Relaxed structures: amorphous Hf88Mg7Nb5 oxide

A learned potential made each cell by melting and quenching, and DFT then relaxed it at 0 K.

A cell of the glass, with its volume free (Hf30Mg2Nb2O67), relaxed in r2SCAN+rVV10:
101
Lattice="10.8049 0 0 0 10.8049 0 0 0 10.8049" pbc="T T T"
O 10.18 0.563 0.107
O 0.357 8.553 0.121
Hf 7.064 4.866 0.177
O 5.22 7.772 0.496
Hf 1.352 4.387 0.554
Hf 3.682 0.321 0.692
O 7.369 1.055 0.657
Hf 9.039 2.249 0.738
Hf 3.274 7.129 0.694
Hf 9.299 7.908 0.807
O 2.662 9.258 0.908
O 7.383 9.033 1.134
O 7.721 6.577 1.157
Hf 0.702 10.391 1.215
O 8.594 4.17 1.359
O 2.009 1.239 1.47
O 1.732 6.17 1.665
O 6.231 4.682 2.059
O 9.804 9.345 2.143
O 4.861 0.451 2.237
Mg 7.904 10.605 2.18
Hf 6.088 7.979 2.397
O 8.967 1.487 2.546
O 3.359 3.173 2.476
O 0.792 3.834 2.522
O 4.332 6.622 2.543
O 9.784 6.316 2.659
Nb 8.14 5.344 2.957
Hf 4.474 4.588 3.07
O 0.712 0.168 3.164
Hf 1.8 2.053 3.35
O 4.5 8.901 3.403
Hf 0.767 5.685 3.49
O 6.845 9.564 3.548
O 7.104 6.822 3.727
O 1.282 7.804 3.838
O 8.375 3.928 4.053
Hf 10.657 9.412 4.083
O 2.805 5.491 4.162
Hf 3.248 7.615 4.247
Hf 5.051 10.779 4.202
O 2.985 0.621 4.37
O 6.45 1.473 4.469
Hf 8.746 1.741 4.476
O 8.961 10.533 4.619
O 10.74 2.143 4.763
O 5.132 4.055 4.908
O 9.602 7.987 5.095
O 2.406 3.14 5.167
O 0.237 5.021 5.274
Hf 7.698 8.81 5.35
O 3.23 8.978 5.774
O 0.741 9.854 5.833
O 4.095 6.684 5.863
O 6.042 9.786 5.997
Hf 3.498 4.7 6.082
Hf 5.89 2.531 6.168
Hf 0.703 3.301 6.189
Hf 2.431 0.1 6.282
O 4.512 0.88 6.304
O 8.018 2.342 6.261
O 7.024 7.119 6.388
Hf 10.347 8.431 6.981
O 8.609 9.377 7.065
O 4.307 3.307 7.33
O 1.39 1.568 7.369
O 6.927 4.362 7.384
O 1.972 4.734 7.38
Hf 3.569 7.783 7.523
Nb 6.357 6.112 7.728
O 9.705 6.702 7.735
O 1.434 7.559 7.709
O 10.288 3.893 7.832
Hf 5.392 10.436 7.767
O 6.281 1.676 8.024
Hf 8.515 3.016 8.034
O 4.465 5.75 8.038
O 3.251 9.908 8.015
O 5.444 8.32 8.245
Hf 0.422 5.717 8.33
O 0.083 9.772 8.448
O 9.511 1.406 8.55
Mg 9.003 10.287 8.821
O 7.073 10.431 9.01
Hf 0.617 1.644 9.342
Hf 3.822 3.801 9.271
O 6.982 6.385 9.481
Hf 1.645 9.098 9.46
O 3.04 7.609 9.563
O 1.961 3.207 9.666
O 8.646 8.507 9.866
Hf 6.151 1.573 10.03
O 7.904 3.16 9.958
Hf 6.597 8.693 10.038
O 1.821 0.19 10.09
O 5.078 10.398 10.148
O 4.147 1.905 10.233
O 5.612 3.792 10.16
O 0.267 5.688 10.265
O 10.694 3.025 10.737
O 3.266 5.168 10.735

A cell of the glass, with its volume free (Hf30Mg2Nb2O67), relaxed in r2SCAN+rVV10:
101
Lattice="10.8465 0 0 0 10.8465 0 0 0 10.8465" pbc="T T T"
O 0.908 4.677 0.044
O 1.867 2.172 0.061
O 10.305 1.06 0.197
Hf 0.021 6.519 0.404
O 3.767 4.886 0.474
O 6.834 0.465 0.71
O 9.481 3.448 0.715
O 4.582 2.374 0.934
O 6.659 5.544 0.878
Hf 4.24 6.924 0.937
O 7.023 3.036 1.049
O 5.03 8.773 1.121
Hf 8.575 1.634 1.226
O 2.858 0.066 1.397
O 10.679 8.334 1.44
Hf 6.932 9.405 1.37
O 2.413 7.255 1.635
Hf 5.374 4.141 1.699
O 8.965 10.433 1.696
Hf 2.844 2.12 1.944
Hf 1.741 9.164 1.998
Mg 8.083 6.138 2.165
O 10.119 5.911 2.311
O 8.019 8.046 2.476
O 4.776 6.004 2.608
Mg 4.362 10.327 2.605
O 3.593 3.706 2.992
Nb 9.584 9.094 3.032
O 1.075 2.039 3.068
O 0.394 10.061 3.198
O 6.171 10.102 3.185
O 8.936 1.96 3.325
O 3.912 1.188 3.495
O 6.163 3.653 3.559
O 3.023 9.266 3.585
Hf 3.333 5.605 4.055
O 8.073 5.486 4.178
Nb 10.627 1.886 4.314
Hf 10.302 5.779 4.28
O 8.645 10.105 4.292
O 1.404 5.781 4.361
Hf 4.759 2.57 4.573
O 9.995 7.835 4.59
O 10.038 3.704 4.681
Hf 7.809 3.344 4.787
O 6.531 1.569 4.993
O 4.025 7.144 4.97
Hf 6.696 10.252 5.092
O 7.263 8.267 5.315
O 10.472 0.432 5.549
O 3.656 4.201 5.484
Hf 3.255 8.863 5.536
O 0.979 2.536 6.033
Hf 7.578 6.474 6.029
Hf 9.392 9.184 6.129
O 6.719 4.393 6.236
O 9.531 5.506 6.33
O 5.001 9.675 6.395
O 2.615 10.662 6.363
O 4.292 2.027 6.495
O 8.662 2.584 6.542
O 7.989 10.557 6.628
Hf 2.684 3.23 7.016
O 0.358 9.239 6.995
O 5.688 6.672 7.052
Hf 0.89 0.523 7.154
Hf 10.233 3.791 7.174
O 2.733 7.806 7.226
O 8.709 7.715 7.306
Hf 4.311 0.428 7.715
Hf 5.751 4.84 7.92
Hf 8.31 1.121 8.071
O 2.487 1.524 8.224
O 3.797 4.384 8.248
O 6.243 1.069 8.251
O 10.439 1.878 8.26
O 1.248 4.094 8.257
Hf 4.762 8.018 8.271
Hf 1.439 8.541 8.661
O 7.363 5.746 8.783
O 3.369 9.584 8.867
O 9.064 10.352 8.921
O 9.534 4.149 9
O 6.447 8.52 9.022
O 0.833 10.558 9.01
Hf 8.24 7.575 9.26
O 6.085 3.699 9.542
O 10.368 8.027 9.568
Hf 2.574 5.108 9.738
O 4.257 6.702 9.655
O 4.33 0.779 9.761
O 1.632 6.831 9.774
O 8.076 2.063 9.887
Hf 2.436 0.318 10.192
Hf 10.838 2.903 10.176
Hf 5.968 1.79 10.3
Hf 7.927 4.355 10.373
Hf 10.047 9.88 10.577
O 8.986 6.165 10.752
O 8.266 8.811 10.833
O 1.491 9.403 10.824

A cell of the glass, with its volume free (Hf29Mg3Nb2O66), relaxed in r2SCAN+rVV10:
100
Lattice="10.6422 0 0 0 10.6422 0 0 0 10.6422" pbc="T T T"
Hf 6.202 4.016 0.047
O 2.291 7.556 0.076
O 7.999 5.009 0.228
O 4.439 0.223 0.36
O 7.176 10.477 0.386
Nb 0.725 6.302 0.452
O 7.578 2.474 0.6
O 4.946 7.963 0.587
O 1.736 10.225 0.956
O 9.63 10.399 0.967
O 10.174 2.305 1.089
O 7.53 7.813 1.093
O 5.076 2.795 1.249
O 2.523 5.189 1.212
Mg 6.065 1.207 1.352
Hf 3.152 3.172 1.402
O 5.469 5.517 1.356
Hf 8.958 3.778 1.55
O 10.181 5.391 1.674
Hf 2.475 8.677 2.026
Hf 8.119 9.646 2.144
Hf 0.374 0.784 2.207
Nb 6.203 6.957 2.37
O 2.09 1.792 2.544
O 1.189 7.132 2.452
O 3.881 7.126 2.792
O 7.81 5.903 2.868
O 7.116 0.7 2.99
O 3.702 4.091 3.164
O 6.246 8.75 3.245
O 9.185 8.268 3.27
O 3.743 9.519 3.349
O 9.4 0.066 3.437
O 8.428 3.449 3.387
O 1.166 9.769 3.358
Hf 9.948 6.394 3.513
Hf 2.549 5.655 3.584
O 4.315 1.277 3.932
O 0.707 4.825 3.862
Mg 5.662 10.59 4.003
O 10.465 2.043 4.153
O 5.81 6.337 4.255
Hf 2.563 0.245 4.481
Hf 8.427 1.665 4.507
O 6.179 3.262 4.486
Hf 7.272 4.868 4.666
Hf 4.532 8.041 4.723
Hf 10.183 9.33 4.838
Hf 4.255 3.003 4.852
O 0.312 7.427 5.008
O 9.069 5.722 5.2
O 2.655 4.414 5.336
O 3.082 6.861 5.323
O 2.418 1.987 5.442
Hf 0.855 3.283 5.372
O 6.431 0.019 5.811
O 3.76 9.789 5.772
O 1.019 10.27 5.851
O 9.074 0.202 5.979
O 8.419 3.065 6.059
O 5.749 8.114 6.416
O 4.953 2.186 6.613
O 9.141 8.437 6.569
O 0.476 4.824 6.713
O 6.931 5.309 6.677
Hf 10.107 6.624 6.782
O 4.495 4.926 7.017
Hf 2.474 5.62 7.017
Hf 4.704 0.234 7.192
O 0.433 2.199 7.169
Hf 7.6 9.694 7.154
Hf 0.051 0.275 7.571
Hf 5.673 6.537 7.653
O 1.211 7.098 7.664
Hf 8.076 3.945 7.781
O 2.399 3.899 8.109
Hf 4.316 3.274 8.215
O 8.876 5.834 8.291
O 6.256 0.01 8.417
O 3.537 1.407 8.433
O 1.473 9.889 8.549
O 8.872 10.604 8.545
O 3.722 6.712 8.567
Mg 2.428 8.248 8.636
O 7.043 8.167 8.746
O 6.403 3.315 8.758
O 3.975 9.521 8.804
Hf 0.753 3.075 9.033
O 9.264 2.983 9.119
O 0.312 1.118 9.514
O 6.113 5.957 9.556
Hf 2.558 0.365 9.9
O 0.643 4.936 9.893
Hf 8.091 6.845 9.958
O 4.217 4.25 10.056
Hf 5.6 9.526 10.065
Hf 8.935 1.1 10.249
O 2.194 2.388 10.427
O 10.028 7.387 10.395
Hf 4.003 6.254 10.623

A cell of the glass, with its volume free (Hf30Mg2Nb2O67), relaxed in r2SCAN+rVV10:
101
Lattice="10.6622 0 0 0 10.6622 0 0 0 10.6622" pbc="T T T"
Hf 1.507 1.911 0.177
O 2.131 6.194 0.23
O 3.007 8.815 0.151
O 5.246 6.445 0.39
O 8.44 6.355 0.439
Hf 7.434 9.929 0.444
O 5.819 0.542 0.735
O 2.947 0.681 0.829
Hf 0.355 5.069 0.965
O 1.864 3.671 1.244
Hf 9.182 2.093 1.315
O 4.65 3.093 1.326
Hf 3.502 7.143 1.361
Hf 1.503 9.747 1.423
Hf 6.841 6.396 1.672
O 10.256 9.15 1.705
O 7.39 2.914 1.829
O 0.337 1.363 1.9
O 7.335 8.418 1.905
O 9.662 4.029 2.108
O 8.07 0.499 2.27
O 0.26 6.407 2.439
O 2.14 8.1 2.445
Hf 5.955 1.612 2.465
Hf 3.214 3.606 2.805
O 3.128 5.657 2.841
O 4.435 9.575 2.761
O 5.179 7.187 2.855
Hf 9.477 7.832 2.932
O 6.14 4.861 3.015
O 8.285 6.156 3.096
O 1.978 10.655 3.164
Hf 8.028 4.093 3.445
O 4.234 1.857 3.634
Hf 6.109 8.782 3.735
O 6.206 0.133 3.896
O 9.445 2.285 3.939
Hf 0.735 1.313 3.969
O 1.639 3.109 3.997
Hf 1.7 7.02 4.116
O 8.203 9.015 4.249
O 6.853 2.451 4.322
Hf 8.214 0.576 4.416
Hf 3.679 10.479 4.357
Hf 5.095 5.883 4.504
O 10.601 7.987 4.604
O 4 4.106 4.657
O 10.15 0.034 4.914
Mg 10.458 3.903 4.907
O 0.951 5.412 4.996
O 2.416 8.833 4.997
O 6.583 7.191 5.095
O 8.656 4.498 5.318
O 3.34 6.38 5.483
O 4.869 9.089 5.5
O 2.036 0.681 5.588
Hf 5.227 2.762 5.649
Hf 2.362 4.48 6.085
O 5.894 4.761 6.059
Hf 0.745 9.459 6.088
O 4.612 0.868 6.154
Hf 8.085 8.269 6.243
O 7.469 10.429 6.193
O 0.676 3.234 6.513
Mg 3.414 8.013 6.579
O 3.497 2.963 6.85
Hf 7.675 4.846 7.032
O 6.76 2.63 7.116
O 8.825 6.596 7.169
O 1.512 7.846 7.155
O 9.655 9.12 7.163
Hf 5.739 10.139 7.168
Hf 2.765 1.143 7.51
O 6.49 8.287 7.589
O 1.151 10.507 7.796
O 1.756 5.089 7.927
O 9.448 1.153 8.007
O 8.899 3.703 8.137
O 3.888 10.118 8.222
Hf 0.239 3.695 8.419
O 3.76 7.195 8.385
Nb 7.824 1.86 8.528
O 6.603 0.408 8.77
O 7.123 5.916 8.773
O 1.668 2.305 8.874
Hf 1.74 6.881 8.904
Hf 10.127 10.079 8.995
Hf 5.559 7.081 9.135
O 4.139 1.703 9.34
O 4.667 4.626 9.253
Hf 9.055 6.944 9.301
O 0.163 8.076 9.445
O 10.588 5.525 9.59
O 8.464 8.881 9.704
O 6.965 2.974 9.896
Nb 5.101 3.149 10.094
O 5.76 8.893 10.206
Hf 4.279 10.35 10.27
O 0.73 0.066 10.386
O 8.667 0.804 10.391
O 10.391 3.034 10.462

A cell of the glass, with its volume free (Hf29Mg2Nb2O65), relaxed in r2SCAN+rVV10:
98
Lattice="10.5446 0 0 0 10.5446 0 0 0 10.5446" pbc="T T T"
O 4.486 6.688 0.036
Hf 8.997 1.347 0.082
O 5.677 4.274 0.051
O 1.603 7.478 0.251
Hf 5.683 0.165 0.467
Hf 2.018 0.577 0.648
O 7.724 6.879 0.613
Hf 0.157 3.936 0.947
O 3.943 9.917 1.05
O 0.409 1.682 1.353
O 8.731 4.272 1.481
Hf 6.877 3.458 1.556
O 7.163 9.675 1.6
O 3.182 1.78 1.678
O 9.533 8.173 1.657
O 6.045 1.528 1.87
O 3.66 4.515 1.913
O 0.272 5.887 1.857
Nb 0.795 7.9 1.913
O 8.5 1.882 1.957
O 1.621 9.603 2.035
O 6.662 5.38 2.367
Hf 8.593 6.175 2.397
O 5.184 7.652 2.778
Hf 3.62 8.911 2.782
O 1.223 3.578 2.883
O 2.65 6.982 2.873
Hf 7.592 0.438 3.115
Hf 4.778 5.711 3.191
Hf 3.377 2.884 3.288
O 9.638 0.075 3.507
Hf 0.301 1.66 3.499
O 5.542 3.605 3.452
Hf 1.295 5.515 3.69
O 9.738 5.147 3.911
O 8.026 7.385 3.876
O 0.45 7.699 3.86
O 4.943 9.905 4.021
O 2.133 1.363 4.187
Hf 6.305 8.265 4.447
O 3.167 4.711 4.525
O 2.574 9.248 4.498
Mg 9.383 8.838 4.558
O 7.451 1.772 4.727
O 7.598 9.751 4.674
O 4.476 2.045 4.916
O 5.637 6.276 4.933
O 9.991 2.554 5.038
Nb 6.161 3.042 5.267
O 7.553 4.389 5.436
Hf 3.54 0.278 5.463
O 0.921 5.964 5.624
Hf 1.574 7.977 5.742
Hf 9.694 4.767 5.865
O 10.526 9.094 6.193
O 3.303 6.953 6.378
Hf 8.811 1.585 6.496
O 6.498 8.123 6.469
O 5.27 4.164 6.639
Hf 6.744 6.001 6.669
O 8.753 6.204 6.785
O 5.109 0.24 6.893
Hf 3.332 4.995 6.92
O 2.649 1.516 6.997
O 2.961 9.444 6.979
O 6.967 2.286 7.164
O 1.547 4.13 7.151
O 9.499 3.316 7.386
O 8.386 10.343 7.354
O 0.028 0.943 7.524
Hf 6.579 9.654 7.791
O 1.353 7.791 7.875
O 5.16 6.505 8.027
Hf 1.089 2.496 8.131
Hf 0.173 9.5 8.222
Hf 3.539 7.841 8.261
Hf 3.541 0.443 8.439
O 7.077 4.919 8.515
Hf 5.877 3.155 8.689
O 3.969 3.846 8.684
O 2.731 5.995 8.737
Mg 8.754 4.022 9.035
O 4.797 9.342 9.039
O 7.09 8.049 9.051
O 9.812 7.935 9.207
Hf 0.755 6.431 9.355
O 2.022 9.883 9.362
O 5.067 1.43 9.514
O 2.301 1.798 9.582
O 10.193 2.708 9.783
Hf 6.294 6.349 9.843
O 7.392 10.501 9.805
O 9.854 5.255 9.926
O 7.525 2.699 10.05
O 9.972 10.225 10.173
O 1.652 4.57 10.41
Hf 3.61 4.89 10.422
Hf 8.404 8.7 10.478
